Relaxed structures: Pnma Co2Si(001) on Pm-3m Ca3PN(100)

5 cells of Co2Si(001) on 4 of Ca3PN(100), with [100] along [001]; the film is strained by +2.7% and −2.1% in the plane and −0.2% along its normal. The learned potential PET-MAD placed the film on the substrate, for up to three pairs of terminations. DFT then relaxed up to 6 Å on each side of the interface, with the rest of the substrate held and the rest of the film rigid, and the same atoms of each slab alone.

The interface (60 Ca, 80 Co, 20 N, 20 P and 40 Si atoms), relaxed in r2SCAN+rVV10:
220
Lattice="0 4.6974 0 -18.7897 0 0 0 0 51.2" pbc="T T F"
Ca -12.436 4.697 6.706
Ca -3.041 4.697 6.706
N -11.833 2.343 6.8
N -2.438 2.343 6.8
Ca -9.737 2.348 7.169
Ca -0.342 2.348 7.169
P -18.61 0.001 8.976
P -9.216 0.001 8.976
Ca -16.107 2.347 8.991
Ca -12.407 2.346 8.996
Ca -6.713 2.347 8.991
Ca -3.012 2.346 8.996
P -14.129 4.694 9.279
P -4.734 4.694 9.279
Ca -9.404 2.345 11.084
Ca -0.01 2.345 11.084
N -16.419 2.346 11.254
N -11.75 2.347 11.3
N -7.024 2.346 11.254
N -2.355 2.347 11.3
Ca -16.475 4.695 11.281
Ca -11.672 4.695 11.261
Ca -7.08 4.695 11.281
Ca -2.278 4.695 11.261
Ca -14.091 2.343 11.565
Ca -4.696 2.343 11.565
P -14.092 0 13.636
P -9.395 0 13.636
P -4.697 0 13.636
P 0 0 13.636
Ca -16.441 2.349 13.636
Ca -11.744 2.349 13.636
Ca -7.046 2.349 13.636
Ca -2.349 2.349 13.636
Ca -16.441 0 15.984
Ca -11.744 0 15.984
Ca -7.046 0 15.984
Ca -2.349 0 15.984
N -16.441 2.349 15.984
Ca -14.092 2.349 15.984
N -11.744 2.349 15.984
Ca -9.395 2.349 15.984
N -7.046 2.349 15.984
Ca -4.697 2.349 15.984
N -2.349 2.349 15.984
Ca 0 2.349 15.984
P -14.092 0 18.333
P -9.395 0 18.333
P -4.697 0 18.333
P 0 0 18.333
Ca -16.441 2.349 18.333
Ca -11.744 2.349 18.333
Ca -7.046 2.349 18.333
Ca -2.349 2.349 18.333
Ca -16.441 0 20.682
Ca -11.744 0 20.682
Ca -7.046 0 20.682
Ca -2.349 0 20.682
N -16.441 2.349 20.682
Ca -14.092 2.349 20.682
N -11.744 2.349 20.682
Ca -9.395 2.349 20.682
N -7.046 2.349 20.682
Ca -4.697 2.349 20.682
N -2.349 2.349 20.682
Ca 0 2.349 20.682
P -14.092 0 23.031
P -9.395 0 23.031
P -4.697 0 23.031
P 0 0 23.031
Ca -16.441 2.349 23.031
Ca -11.744 2.349 23.031
Ca -7.046 2.349 23.031
Ca -2.349 2.349 23.031
Ca -16.462 0 25.348
Ca -11.728 0.048 25.327
Ca -14.077 2.372 25.288
Ca -9.387 2.358 25.302
Ca -6.997 4.671 25.338
N -16.401 2.349 25.409
N -7.059 2.321 25.361
Ca -4.685 2.318 25.426
N -11.742 2.395 25.391
Ca -18.781 2.336 25.494
N -2.333 2.33 25.531
Ca -2.332 4.679 25.464
P -14.072 0.038 27.388
P -4.717 4.642 27.418
P -9.452 4.684 27.37
P -18.648 4.681 27.472
Ca -11.723 2.547 27.641
Ca -16.258 2.334 27.666
Ca -7.148 2.257 27.67
Ca -2.425 2.33 27.885
Ca -5.989 4.447 29.943
N -7.141 1.935 29.979
Ca -13.61 0.483 30.098
Ca -9.553 0.719 30.058
Ca -17.607 4.628 30.058
N -17.425 1.981 31.471
Co -7.574 1.96 31.602
Co -15.66 1.88 31.707
Co -0.412 1.906 31.856
Co -11.644 2.03 31.906
Co -4.181 1.976 31.968
Si -11.605 4.398 32.094
Si -15.421 4.328 32.158
Si -4.092 4.381 32.151
Si -0.676 4.352 32.165
Si -7.857 4.43 32.28
Co -13.585 3.163 32.757
Co -9.654 3.174 32.754
Co -17.397 3.251 32.803
Co -2.339 3.147 32.934
Co -6 3.236 32.931
Co -17.384 0.858 33.139
Co -13.553 0.81 33.167
Co -9.804 0.831 33.224
Co -2.33 0.822 33.248
Co -6.018 0.856 33.247
Si -15.434 1.941 34.013
Si -7.923 1.957 34.048
Si -11.693 1.839 34.135
Si -0.442 1.942 34.129
Si -4.18 1.929 34.181
Co -11.696 4.116 34.336
Co -15.479 4.223 34.378
Co -4.182 4.207 34.429
Co -0.4 4.224 34.404
Co -7.941 4.223 34.456
Co -17.315 2.569 35.242
Co -13.58 2.561 35.217
Co -9.811 2.554 35.232
Co -6.067 2.569 35.281
Co -2.298 2.58 35.287
Si -17.323 0.133 35.546
Si -13.569 0.117 35.497
Si -9.839 0.116 35.528
Si -6.059 0.138 35.546
Si -2.286 0.14 35.537
Co -15.437 1.227 36.314
Co -11.705 1.192 36.328
Co -7.946 1.23 36.339
Co -0.412 1.225 36.346
Co -4.173 1.212 36.364
Co -11.696 3.546 36.766
Co -15.446 3.569 36.768
Co -7.943 3.568 36.788
Co -4.178 3.565 36.791
Co -0.416 3.57 36.781
Si -17.33 2.459 37.561
Si -13.572 2.459 37.561
Si -9.815 2.459 37.561
Si -6.057 2.459 37.561
Si -2.299 2.459 37.561
Co -17.33 0.211 37.838
Co -13.572 0.211 37.838
Co -9.814 0.211 37.838
Co -6.056 0.211 37.838
Co -2.299 0.211 37.838
Co -15.451 1.842 38.744
Co -11.693 1.842 38.744
Co -7.935 1.842 38.744
Co -4.177 1.842 38.744
Co -0.419 1.842 38.744
Si -15.452 4.292 39.021
Si -11.694 4.292 39.021
Si -7.936 4.292 39.021
Si -4.178 4.292 39.021
Si -0.42 4.292 39.021
Co -17.331 3.207 39.785
Co -13.573 3.207 39.785
Co -9.815 3.207 39.785
Co -6.057 3.207 39.785
Co -2.299 3.207 39.785
Co -17.33 0.861 40.22
Co -13.572 0.861 40.22
Co -9.815 0.861 40.22
Co -6.057 0.861 40.22
Co -2.299 0.861 40.22
Si -15.451 1.912 41.047
Si -11.693 1.912 41.047
Si -7.936 1.912 41.047
Si -4.178 1.912 41.047
Si -0.42 1.912 41.047
Co -15.453 4.172 41.318
Co -11.695 4.172 41.318
Co -7.937 4.172 41.318
Co -4.179 4.172 41.318
Co -0.421 4.172 41.318
Co -17.331 2.559 42.15
Co -13.573 2.559 42.15
Co -9.816 2.559 42.15
Co -6.058 2.559 42.15
Co -2.3 2.559 42.15
Si -17.332 0.156 42.395
Si -13.574 0.156 42.395
Si -9.816 0.156 42.395
Si -6.058 0.156 42.395
Si -2.3 0.156 42.395
Co -15.454 1.218 43.326
Co -11.696 1.218 43.326
Co -7.939 1.218 43.326
Co -4.181 1.218 43.326
Co -0.423 1.218 43.326
Co -15.454 3.53 43.688
Co -11.696 3.53 43.688
Co -7.938 3.53 43.688
Co -4.18 3.53 43.688
Co -0.422 3.53 43.688
Si -17.334 2.298 44.438
Si -13.576 2.298 44.438
Si -9.818 2.298 44.438
Si -6.06 2.298 44.438
Si -2.303 2.298 44.438
Co -17.331 0.001 44.558
Co -13.573 0.001 44.558
Co -9.815 0.001 44.558
Co -6.058 0.001 44.558
Co -2.3 0.001 44.558

The strained slab of Pnma Co2Si(001) alone (80 Co and 40 Si atoms), relaxed in r2SCAN+rVV10:
120
Lattice="0 4.6974 0 -18.7897 0 0 0 0 25.6" pbc="T T F"
Co -15.424 1.977 6.469
Co -11.666 1.977 6.469
Co -7.908 1.977 6.469
Co -4.15 1.977 6.469
Co -0.392 1.977 6.469
Si -15.424 4.372 6.609
Si -11.666 4.372 6.609
Si -7.908 4.372 6.609
Si -4.15 4.372 6.609
Si -0.392 4.372 6.609
Co -17.303 3.199 7.39
Co -13.545 3.199 7.39
Co -9.787 3.199 7.39
Co -6.029 3.199 7.39
Co -2.271 3.199 7.39
Co -17.303 0.805 7.711
Co -13.545 0.805 7.711
Co -9.787 0.805 7.711
Co -6.029 0.805 7.711
Co -2.271 0.805 7.711
Si -15.424 1.907 8.645
Si -11.666 1.907 8.645
Si -7.908 1.907 8.645
Si -4.15 1.907 8.645
Si -0.392 1.907 8.645
Co -15.424 4.192 8.914
Co -11.666 4.192 8.914
Co -7.908 4.192 8.914
Co -4.15 4.192 8.914
Co -0.392 4.192 8.914
Co -17.303 2.573 9.768
Co -13.545 2.573 9.768
Co -9.787 2.573 9.768
Co -6.029 2.573 9.768
Co -2.271 2.573 9.768
Si -17.303 0.14 10.02
Si -13.545 0.14 10.019
Si -9.787 0.14 10.02
Si -6.029 0.14 10.02
Si -2.271 0.14 10.02
Co -15.424 1.216 10.86
Co -11.666 1.216 10.86
Co -7.908 1.216 10.86
Co -4.15 1.216 10.86
Co -0.392 1.216 10.86
Co -15.424 3.567 11.286
Co -11.666 3.567 11.286
Co -7.908 3.567 11.286
Co -4.15 3.567 11.286
Co -0.392 3.567 11.286
Si -17.303 2.457 12.069
Si -13.545 2.457 12.069
Si -9.787 2.457 12.069
Si -6.029 2.457 12.069
Si -2.271 2.457 12.069
Co -17.303 0.209 12.346
Co -13.545 0.209 12.346
Co -9.787 0.209 12.346
Co -6.029 0.209 12.346
Co -2.271 0.209 12.346
Co -15.424 1.84 13.253
Co -11.666 1.84 13.253
Co -7.908 1.84 13.253
Co -4.15 1.84 13.253
Co -0.392 1.84 13.253
Si -15.424 4.29 13.53
Si -11.666 4.29 13.53
Si -7.908 4.29 13.53
Si -4.15 4.29 13.53
Si -0.392 4.29 13.53
Co -17.303 3.205 14.293
Co -13.545 3.205 14.293
Co -9.787 3.205 14.293
Co -6.029 3.205 14.293
Co -2.272 3.205 14.293
Co -17.303 0.859 14.728
Co -13.545 0.859 14.728
Co -9.787 0.859 14.728
Co -6.029 0.859 14.728
Co -2.271 0.859 14.728
Si -15.424 1.91 15.556
Si -11.666 1.91 15.556
Si -7.908 1.91 15.556
Si -4.15 1.91 15.556
Si -0.392 1.91 15.556
Co -15.425 4.17 15.826
Co -11.668 4.17 15.826
Co -7.91 4.17 15.826
Co -4.152 4.17 15.826
Co -0.394 4.17 15.826
Co -17.304 2.556 16.659
Co -13.546 2.556 16.659
Co -9.788 2.556 16.659
Co -6.03 2.556 16.659
Co -2.272 2.556 16.659
Si -17.304 0.154 16.903
Si -13.546 0.154 16.903
Si -9.789 0.154 16.903
Si -6.03 0.154 16.903
Si -2.273 0.154 16.903
Co -15.427 1.216 17.834
Co -11.669 1.216 17.834
Co -7.911 1.216 17.834
Co -4.153 1.216 17.834
Co -0.395 1.216 17.834
Co -15.426 3.528 18.197
Co -11.669 3.528 18.197
Co -7.911 3.528 18.197
Co -4.153 3.528 18.197
Co -0.395 3.528 18.197
Si -17.307 2.296 18.947
Si -13.549 2.296 18.947
Si -9.791 2.296 18.947
Si -6.033 2.296 18.947
Si -2.275 2.296 18.947
Co -17.304 4.696 19.066
Co -13.546 4.696 19.066
Co -9.788 4.696 19.066
Co -6.03 4.696 19.066
Co -2.272 4.696 19.066

The interface (60 Ca, 80 Co, 20 N, 20 P and 40 Si atoms), relaxed in r2SCAN+rVV10:
220
Lattice="0 4.6974 0 -18.7897 0 0 0 0 50.4" pbc="T T F"
Ca -11.387 2.349 6.526
Ca -1.992 2.349 6.526
P -9.782 4.691 6.891
P -0.387 4.691 6.891
Ca -16.554 4.694 8.169
Ca -7.16 4.694 8.169
Ca -18.685 2.343 8.647
Ca -9.29 2.343 8.647
N -16.365 2.348 8.817
N -11.901 2.345 8.781
N -6.971 2.348 8.817
N -2.506 2.345 8.781
Ca -11.622 4.695 9.048
Ca -2.227 4.695 9.048
Ca -14.142 2.348 9.379
Ca -4.748 2.348 9.379
Ca -16.659 2.348 11.124
Ca -7.264 2.348 11.124
Ca -11.607 2.346 11.222
Ca -2.212 2.346 11.222
P -13.99 0.002 11.301
P -9.451 0.003 11.329
P -4.595 0.002 11.301
P -0.056 0.003 11.329
Ca -16.441 0 13.527
Ca -11.744 0 13.527
Ca -7.046 0 13.527
Ca -2.349 0 13.527
N -16.441 2.349 13.527
Ca -14.092 2.349 13.527
N -11.744 2.349 13.527
Ca -9.395 2.349 13.527
N -7.046 2.349 13.527
Ca -4.697 2.349 13.527
N -2.349 2.349 13.527
Ca 0 2.349 13.527
P -14.092 0 15.875
P -9.395 0 15.875
P -4.697 0 15.875
P 0 0 15.875
Ca -16.441 2.349 15.875
Ca -11.744 2.349 15.875
Ca -7.046 2.349 15.875
Ca -2.349 2.349 15.875
Ca -16.441 0 18.224
Ca -11.744 0 18.224
Ca -7.046 0 18.224
Ca -2.349 0 18.224
N -16.441 2.349 18.224
Ca -14.092 2.349 18.224
N -11.744 2.349 18.224
Ca -9.395 2.349 18.224
N -7.046 2.349 18.224
Ca -4.697 2.349 18.224
N -2.349 2.349 18.224
Ca 0 2.349 18.224
P -14.092 0 20.573
P -9.395 0 20.573
P -4.697 0 20.573
P 0 0 20.573
Ca -16.441 2.349 20.573
Ca -11.744 2.349 20.573
Ca -7.046 2.349 20.573
Ca -2.349 2.349 20.573
Ca -16.441 0 22.921
Ca -11.744 0 22.921
Ca -7.046 0 22.921
Ca -2.349 0 22.921
N -16.441 2.349 22.921
Ca -14.092 2.349 22.921
N -11.744 2.349 22.921
Ca -9.395 2.349 22.921
N -7.046 2.349 22.921
Ca -4.697 2.349 22.921
N -2.349 2.349 22.921
Ca 0 2.349 22.921
P -9.298 0.005 25.031
P -14.128 0.014 25.15
P -18.659 0.035 25.235
Ca -6.724 2.323 25.237
Ca -16.263 2.418 25.179
P -4.793 4.684 25.164
Ca -12.02 2.329 25.298
Ca -2.768 2.307 25.473
Ca -9.441 2.353 26.664
Ca -0.057 2.373 27.098
Ca -16.345 0.112 27.229
N -16.521 2.466 27.489
Ca -6.854 4.66 27.497
N -7.291 2.309 27.629
N -11.521 2.383 27.676
N -2.348 2.285 27.77
Ca -13.859 2.495 27.823
Ca -4.591 2.219 28.541
Ca -2.138 4.633 28.5
Ca -11.57 0.071 28.577
P -14.488 0.216 29.472
Ca -8.538 2.423 29.593
Ca -16.31 2.584 29.705
P -4.84 4.425 30.185
Co -6.675 3.831 31.216
Co -3.007 3.796 31.249
Co -14.093 3.762 31.262
Co -18.124 3.932 31.388
Co -10.492 3.926 31.369
Si -14.159 1.522 31.467
Si -18.179 1.59 31.526
Si -10.582 1.608 31.519
Si -2.922 1.588 31.504
Si -6.7 1.596 31.586
Co -16.114 0.333 32.18
Co -8.564 0.368 32.178
Co -4.82 0.467 32.226
Co -12.373 0.359 32.296
Co -1.216 0.353 32.263
Co -16.145 2.659 32.592
Co -12.36 2.684 32.642
Co -8.617 2.694 32.599
Co -1.128 2.694 32.633
Co -4.853 2.76 32.63
Si -14.273 3.782 33.498
Si -6.745 3.815 33.475
Si -2.99 3.834 33.514
Si -18.004 3.701 33.555
Si -10.486 3.739 33.561
Co -18.009 1.294 33.759
Co -10.469 1.327 33.78
Co -14.263 1.356 33.771
Co -6.722 1.391 33.802
Co -3.011 1.414 33.793
Co -16.137 4.417 34.633
Co -8.605 4.437 34.63
Co -4.872 4.445 34.649
Co -1.099 4.423 34.645
Co -12.379 4.417 34.653
Si -16.138 1.974 34.906
Si -12.371 1.972 34.906
Si -8.613 1.998 34.909
Si -4.864 2.01 34.929
Si -1.099 1.979 34.907
Co -18.011 3.046 35.734
Co -14.259 3.063 35.72
Co -10.492 3.058 35.739
Co -6.744 3.086 35.729
Co -2.977 3.082 35.734
Co -18.011 0.706 36.165
Co -14.254 0.717 36.157
Co -10.496 0.715 36.164
Co -6.741 0.732 36.168
Co -2.978 0.73 36.161
Si -16.133 4.312 36.947
Si -12.375 4.312 36.947
Si -8.617 4.312 36.947
Si -4.859 4.312 36.947
Si -1.101 4.312 36.947
Co -16.132 2.064 37.224
Co -12.374 2.064 37.224
Co -8.617 2.064 37.224
Co -4.859 2.064 37.224
Co -1.101 2.064 37.224
Co -18.011 3.696 38.13
Co -14.253 3.696 38.13
Co -10.495 3.696 38.13
Co -6.737 3.696 38.13
Co -2.979 3.696 38.13
Si -18.012 1.448 38.407
Si -14.254 1.448 38.407
Si -10.496 1.448 38.407
Si -6.738 1.448 38.407
Si -2.98 1.448 38.407
Co -16.133 0.363 39.171
Co -12.375 0.363 39.171
Co -8.617 0.363 39.171
Co -4.859 0.363 39.171
Co -1.101 0.363 39.171
Co -16.133 2.715 39.606
Co -12.375 2.715 39.606
Co -8.617 2.715 39.606
Co -4.859 2.715 39.606
Co -1.101 2.715 39.606
Si -18.011 3.765 40.433
Si -14.254 3.765 40.433
Si -10.496 3.765 40.433
Si -6.738 3.765 40.433
Si -2.98 3.765 40.433
Co -18.013 1.327 40.704
Co -14.255 1.327 40.704
Co -10.497 1.327 40.704
Co -6.739 1.327 40.704
Co -2.981 1.327 40.704
Co -16.134 4.412 41.536
Co -12.376 4.412 41.536
Co -8.618 4.412 41.536
Co -4.86 4.412 41.536
Co -1.102 4.412 41.536
Si -16.134 2.009 41.781
Si -12.376 2.009 41.781
Si -8.618 2.009 41.781
Si -4.86 2.009 41.781
Si -1.102 2.009 41.781
Co -18.015 3.071 42.712
Co -14.257 3.071 42.712
Co -10.499 3.071 42.712
Co -6.741 3.071 42.712
Co -2.983 3.071 42.712
Co -18.014 0.686 43.074
Co -14.256 0.686 43.074
Co -10.498 0.686 43.074
Co -6.74 0.686 43.074
Co -2.982 0.686 43.074
Si -16.136 4.151 43.825
Si -12.378 4.151 43.825
Si -8.62 4.151 43.825
Si -4.862 4.151 43.825
Si -1.105 4.151 43.825
Co -16.133 1.854 43.944
Co -12.376 1.854 43.944
Co -8.617 1.854 43.944
Co -4.86 1.854 43.944
Co -1.102 1.854 43.944
